Relaxed structures from a DFT study of interstitial Zr in ZrSi2 (Cmcm)

They can include metastable forms and reference structures, such as a clean host or a free molecule. Learned potentials proposed many of the starting structures, and made any amorphous part.

A periodic cell (Si64Zr33), relaxed in r2SCAN:
97
Lattice="-7.3756 0 7.3328 -7.3756 0 -7.3328 0 -14.8658 -7.3328" pbc="T T T"
Zr -7.403 -13.246 -13.732
Si -9.222 -14.085 -11.9
Si -5.527 -13.977 -11.883
Si -7.38 -11.135 -11.912
Zr -11.044 -13.282 -10.079
Zr -7.37 -13.277 -10.076
Zr -3.685 -13.278 -10.076
Si -9.209 -11.146 -10.09
Si -5.527 -11.149 -10.087
Si -7.39 -8.219 -10.088
Si -12.903 -13.913 -8.257
Si -11.049 -11.139 -8.255
Zr -9.223 -9.023 -8.264
Zr -5.527 -9.01 -8.266
Si -7.355 -6.601 -8.302
Si -9.188 -14.084 -8.237
Si -5.527 -14.101 -8.239
Si -1.867 -14.084 -8.237
Si -7.367 -11.148 -8.25
Si -3.687 -11.149 -8.25
Si -7.604 -3.793 -6.557
Si -5.527 -2.805 -6.62
Si -7.362 -8.187 -6.47
Si -3.692 -8.187 -6.47
Zr -9.239 -5.914 -6.456
Zr -5.527 -5.795 -6.455
Zr -7.356 -13.291 -6.405
Zr -3.698 -13.291 -6.405
Zr -11.027 -13.247 -6.399
Si -12.903 -11.137 -6.407
Si -9.195 -11.147 -6.419
Si -5.527 -11.148 -6.43
Si -1.859 -11.147 -6.419
Si -11.057 -8.255 -6.424
Si -9.208 -14.085 -4.567
Si -5.527 -14.123 -4.558
Si -11.05 -11.135 -4.58
Si -7.366 -11.149 -4.587
Si -3.688 -11.149 -4.587
Zr -12.903 -9.009 -4.578
Zr -9.195 -9.012 -4.599
Zr -5.527 -9.015 -4.616
Zr -1.859 -9.011 -4.599
Si -11.023 -6.703 -4.61
Si -7.337 -6.704 -4.628
Si -3.717 -6.704 -4.628
Si -9.163 -3.745 -4.637
Zr -7.345 -1.585 -4.643
Si -5.528 -3.782 -4.433
Zr -12.902 -6.019 -2.869
Si -5.527 -11.153 -2.757
Si -9.221 -11.146 -2.757
Si -11.04 -8.22 -2.756
Si -7.352 -8.247 -2.776
Si -3.702 -8.247 -2.776
Zr -9.119 -5.933 -2.789
Zr -5.527 -5.91 -2.754
Zr -1.935 -5.933 -2.789
Si -10.71 -3.851 -2.845
Si -7.333 -3.73 -2.774
Si -3.722 -3.729 -2.774
Si -9.175 -0.757 -2.752
Si -5.527 -0.74 -2.774
Zr -7.386 -13.282 -2.746
Zr -12.904 -3.256 -1.902
Si -11.075 -6.603 -0.969
Si -7.381 -11.139 -0.922
Zr -9.207 -9.024 -0.931
Zr -5.527 -9.034 -0.925
Si -7.348 -6.733 -0.926
Si -3.707 -6.733 -0.926
Si -9.104 -3.73 -0.946
Si -5.527 -3.743 -0.91
Si -1.95 -3.73 -0.946
Zr -7.335 -1.578 -0.916
Zr -3.72 -1.578 -0.916
Zr -10.926 -1.465 -0.842
Zr -0.129 -1.464 -0.841
Si -10.826 -3.793 0.774
Si -7.373 -8.255 0.909
Zr -9.191 -5.914 0.877
Zr -5.527 -5.911 0.906
Si -7.334 -3.741 0.93
Si -3.721 -3.741 0.93
Si -5.527 -0.784 0.943
Si -12.903 -0.477 0.904
Si -9.144 -0.73 0.95
Si -1.911 -0.73 0.95
Si -7.407 -6.702 2.723
Si -5.527 -3.781 2.702
Si -9.269 -3.745 2.695
Zr -11.086 -1.585 2.689
Zr -7.362 -1.608 2.8
Zr -3.693 -1.608 2.801
Si -7.721 -3.851 4.486
Si -9.255 -0.757 4.581
Si -5.527 -0.693 4.679
